Relaxed structures: Fm-3m MnSe(100) on Cmc21 K2Se3(010)

2 cells of MnSe(100) on 1 of K2Se3(010), with [01-1] along [001]; the film is strained by −0.2% and −0.7% in the plane and +0.4% along its normal. The learned potential PET-MAD placed the film on the substrate, for up to three pairs of terminations. DFT then relaxed up to 6 Å on each side of the interface, with the rest of the substrate held and the rest of the film rigid, and the same atoms of each slab alone.

The interface (20 K, 36 Mn and 66 Se atoms), relaxed in r2SCAN+rVV10:
122
Lattice="7.5783 0 0 0 7.6256 0 0 0 64" pbc="T T F"
K 0.161 3.813 7.716
K 5.299 7.622 7.77
Se 2.682 1.891 8.267
Se 2.674 5.745 8.279
Se 1.299 0.01 8.777
Se 5.039 3.814 9.659
Se 6.448 1.935 10.169
Se 6.443 5.692 10.177
K 1.735 3.814 10.859
K 3.77 0.004 11.014
K 0.018 0 12.716
K 5.469 3.813 12.884
Se 2.656 1.946 13.505
Se 2.656 5.679 13.505
Se 1.249 3.813 14.036
Se 5.038 0 14.858
Se 6.445 1.866 15.389
Se 6.445 5.759 15.389
K 1.68 0 16.01
K 3.807 3.813 16.177
K 0.018 3.813 17.897
K 5.469 0 18.064
Se 2.656 1.866 18.685
Se 2.656 5.759 18.685
Se 1.249 0 19.216
Se 5.038 3.813 20.038
Se 6.445 1.946 20.569
Se 6.445 5.679 20.569
K 1.68 3.813 21.19
K 3.807 0 21.358
K 0.018 0 23.077
K 5.469 3.813 23.245
Se 2.656 1.946 23.865
Se 2.656 5.679 23.865
Se 1.249 3.813 24.397
Se 5.038 0 25.218
Se 6.445 1.866 25.75
Se 6.445 5.759 25.75
K 1.68 0 26.37
K 3.807 3.813 26.538
K 0.013 3.821 28.266
K 5.576 0.003 28.486
Se 2.643 1.871 28.959
Se 2.651 5.759 28.958
Se 1.272 7.625 29.569
Se 5.246 3.812 30.592
Se 6.508 1.919 31.328
Se 6.506 5.705 31.329
K 3.79 0.003 31.467
K 1.815 3.818 31.485
Mn 6.392 1.924 34.107
Mn 6.391 5.697 34.114
Se 0.785 7.622 34.145
Se 4.371 3.809 34.233
Se 0.702 3.809 34.42
Se 4.49 7.623 34.431
Mn 2.597 1.891 34.66
Mn 2.598 5.729 34.661
Se 6.359 1.908 37.023
Mn 4.482 3.81 36.958
Se 6.359 5.712 37.022
Mn 0.616 7.623 36.985
Mn 0.634 3.809 37.098
Mn 4.513 7.623 37.091
Se 2.563 1.892 37.174
Se 2.563 5.727 37.174
Mn 2.577 1.904 39.798
Mn 6.366 1.904 39.798
Se 0.683 3.81 39.798
Se 4.472 3.81 39.798
Mn 2.577 5.716 39.798
Mn 6.366 5.716 39.798
Se 0.683 7.623 39.798
Se 4.472 7.623 39.798
Se 2.573 1.904 42.509
Se 6.362 1.904 42.509
Mn 0.678 3.81 42.509
Mn 4.467 3.81 42.509
Se 2.573 5.716 42.509
Se 6.362 5.716 42.509
Mn 0.678 7.623 42.509
Mn 4.467 7.623 42.509
Mn 2.568 1.904 45.221
Mn 6.357 1.904 45.221
Se 0.674 3.81 45.221
Se 4.463 3.81 45.221
Mn 2.568 5.716 45.221
Mn 6.357 5.716 45.221
Se 0.674 7.623 45.221
Se 4.463 7.623 45.221
Se 2.564 1.904 47.931
Se 6.353 1.904 47.931
Mn 0.669 3.81 47.931
Mn 4.458 3.81 47.931
Se 2.564 5.716 47.931
Se 6.353 5.716 47.931
Mn 0.669 7.623 47.931
Mn 4.458 7.623 47.931
Mn 2.559 1.904 50.642
Mn 6.348 1.904 50.642
Se 0.665 3.81 50.642
Se 4.454 3.81 50.642
Mn 2.559 5.716 50.642
Mn 6.348 5.716 50.642
Se 0.665 7.623 50.642
Se 4.454 7.623 50.642
Se 2.561 1.901 53.35
Se 6.35 1.901 53.349
Se 2.561 5.713 53.35
Se 6.35 5.713 53.349
Mn 0.666 3.81 53.465
Mn 4.457 3.81 53.466
Mn 0.666 7.623 53.465
Mn 4.457 7.623 53.466
Mn 2.554 1.902 55.998
Mn 6.343 1.902 55.997
Mn 2.554 5.715 55.998
Mn 6.343 5.715 55.997
Se 0.66 3.805 56.22
Se 4.448 3.805 56.22
Se 0.66 7.618 56.22
Se 4.448 7.618 56.22

The strained slab of Fm-3m MnSe(100) alone (36 Mn and 36 Se atoms), relaxed in r2SCAN+rVV10:
72
Lattice="7.5783 0 0 0 7.6256 0 0 0 35.84" pbc="T T F"
Se 0.694 0 6.95
Se 4.483 0 6.951
Se 0.694 3.813 6.951
Se 4.483 3.813 6.951
Mn 2.612 1.907 7.211
Mn 6.402 1.907 7.211
Mn 2.612 5.72 7.211
Mn 6.402 5.72 7.211
Mn 0.653 -0.001 9.667
Mn 4.442 -0.001 9.668
Mn 0.653 3.812 9.667
Mn 4.442 3.812 9.667
Se 2.561 1.906 9.805
Se 6.35 1.906 9.805
Se 2.561 5.718 9.805
Se 6.35 5.718 9.805
Se 0.689 0.001 12.499
Se 4.478 0.001 12.499
Mn 2.583 1.907 12.499
Mn 6.373 1.907 12.499
Se 0.689 3.813 12.499
Se 4.478 3.813 12.499
Mn 2.583 5.72 12.499
Mn 6.373 5.72 12.499
Mn 0.684 0.001 15.21
Mn 4.473 0.001 15.21
Se 2.579 1.907 15.21
Se 6.368 1.907 15.21
Mn 0.684 3.813 15.21
Mn 4.473 3.813 15.21
Se 2.579 5.72 15.21
Se 6.368 5.72 15.21
Se 0.68 0.001 17.921
Se 4.469 0.001 17.921
Mn 2.574 1.907 17.921
Mn 6.363 1.907 17.921
Se 0.68 3.813 17.921
Se 4.469 3.813 17.921
Mn 2.574 5.72 17.921
Mn 6.363 5.72 17.921
Mn 0.675 0.001 20.632
Mn 4.464 0.001 20.632
Se 2.57 1.907 20.632
Se 6.359 1.907 20.632
Mn 0.675 3.813 20.632
Mn 4.464 3.813 20.632
Se 2.57 5.72 20.632
Se 6.359 5.72 20.632
Se 0.671 0.001 23.343
Se 4.46 0.001 23.343
Mn 2.565 1.907 23.343
Mn 6.354 1.907 23.343
Se 0.671 3.813 23.343
Se 4.46 3.813 23.343
Mn 2.565 5.72 23.343
Mn 6.354 5.72 23.343
Se 6.356 1.904 26.05
Se 6.356 5.717 26.05
Se 2.567 1.904 26.05
Se 2.567 5.717 26.05
Mn 0.672 0 26.166
Mn 4.463 0 26.166
Mn 0.672 3.813 26.166
Mn 4.463 3.813 26.166
Mn 2.56 1.905 28.698
Mn 6.349 1.905 28.698
Mn 2.56 5.718 28.698
Mn 6.349 5.718 28.698
Se 0.666 3.809 28.921
Se 4.454 3.809 28.921
Se 0.666 7.621 28.921
Se 4.454 7.621 28.921

The interface (20 K, 36 Mn and 66 Se atoms), relaxed in r2SCAN+rVV10:
122
Lattice="7.5783 0 0 0 7.6256 0 0 0 64" pbc="T T F"
Se 5.345 3.825 7.214
Se 6.534 1.881 7.855
Se 6.546 5.753 7.878
K 1.597 3.813 8.27
K 4.036 0 8.659
K 0.028 0.011 10.43
K 5.506 3.814 10.461
Se 2.672 1.937 10.999
Se 2.664 5.692 10.991
Se 1.284 3.814 11.545
Se 5.038 0 12.428
Se 6.445 1.866 12.959
Se 6.445 5.759 12.959
K 1.68 0 13.579
K 3.807 3.813 13.747
K 0.018 3.813 15.467
K 5.469 0 15.634
Se 2.656 1.866 16.255
Se 2.656 5.759 16.255
Se 1.249 0 16.786
Se 5.038 3.813 17.608
Se 6.445 1.946 18.139
Se 6.445 5.679 18.139
K 1.68 3.813 18.76
K 3.807 0 18.927
K 0.018 0 20.647
K 5.469 3.813 20.815
Se 2.656 1.946 21.435
Se 2.656 5.679 21.435
Se 1.249 3.813 21.966
Se 5.038 0 22.788
Se 6.445 1.866 23.32
Se 6.445 5.759 23.32
K 1.68 0 23.94
K 3.807 3.813 24.108
K 0.018 3.813 25.827
K 5.469 0 25.995
Se 2.656 1.866 26.616
Se 2.656 5.759 26.616
Se 1.244 7.617 27.144
Se 5.119 3.77 28.137
Se 6.467 5.679 28.626
Se 6.526 1.901 28.667
K 3.822 0.164 29.136
K 1.671 3.771 29.091
Se 3.057 5.727 31.224
K 0.112 7.304 31.324
K 5.448 3.557 31.537
Se 2.469 1.898 31.917
Se 1.726 4.188 32.402
Mn 2.437 1.148 34.614
Se 0.472 6.779 34.687
Se 4.305 6.818 34.781
Se 0.357 2.911 34.893
Se 4.361 3.031 34.867
Mn 2.434 4.887 34.924
Mn 6.149 1.035 35.134
Mn 6.207 4.93 35.132
Se 2.36 1.09 37.529
Mn 0.501 6.824 37.511
Mn 4.207 6.813 37.504
Mn 0.465 2.968 37.553
Mn 4.246 2.99 37.551
Se 2.35 4.895 37.569
Se 6.155 1.055 37.679
Se 6.163 4.924 37.67
Mn 2.378 1.084 40.304
Mn 6.167 1.084 40.304
Se 0.483 2.99 40.304
Se 4.272 2.99 40.304
Mn 2.378 4.896 40.304
Mn 6.167 4.896 40.304
Se 0.483 6.803 40.304
Se 4.272 6.803 40.304
Se 2.373 1.084 43.015
Se 6.162 1.084 43.015
Mn 0.478 2.99 43.015
Mn 4.268 2.99 43.015
Se 2.373 4.896 43.015
Se 6.162 4.896 43.015
Mn 0.478 6.803 43.015
Mn 4.268 6.803 43.015
Mn 2.368 1.084 45.726
Mn 6.158 1.084 45.726
Se 0.474 2.99 45.726
Se 4.263 2.99 45.726
Mn 2.368 4.896 45.726
Mn 6.158 4.896 45.726
Se 0.474 6.803 45.726
Se 4.263 6.803 45.726
Se 2.364 1.084 48.437
Se 6.153 1.084 48.437
Mn 0.469 2.99 48.437
Mn 4.258 2.99 48.437
Se 2.364 4.896 48.437
Se 6.153 4.896 48.437
Mn 0.469 6.803 48.437
Mn 4.258 6.803 48.437
Mn 2.359 1.084 51.148
Mn 6.148 1.084 51.148
Se 0.465 2.99 51.148
Se 4.254 2.99 51.148
Mn 2.359 4.896 51.148
Mn 6.148 4.896 51.148
Se 0.465 6.803 51.148
Se 4.254 6.803 51.148
Se 2.361 1.081 53.855
Se 6.15 1.081 53.855
Se 2.361 4.893 53.855
Se 6.15 4.893 53.855
Mn 0.466 2.99 53.971
Mn 4.257 2.99 53.971
Mn 0.466 6.803 53.971
Mn 4.257 6.803 53.971
Mn 2.354 1.082 56.503
Mn 6.143 1.082 56.503
Mn 2.354 4.895 56.503
Mn 6.143 4.894 56.503
Se 0.46 2.985 56.725
Se 4.248 2.985 56.725
Se 0.46 6.798 56.725
Se 4.248 6.798 56.725
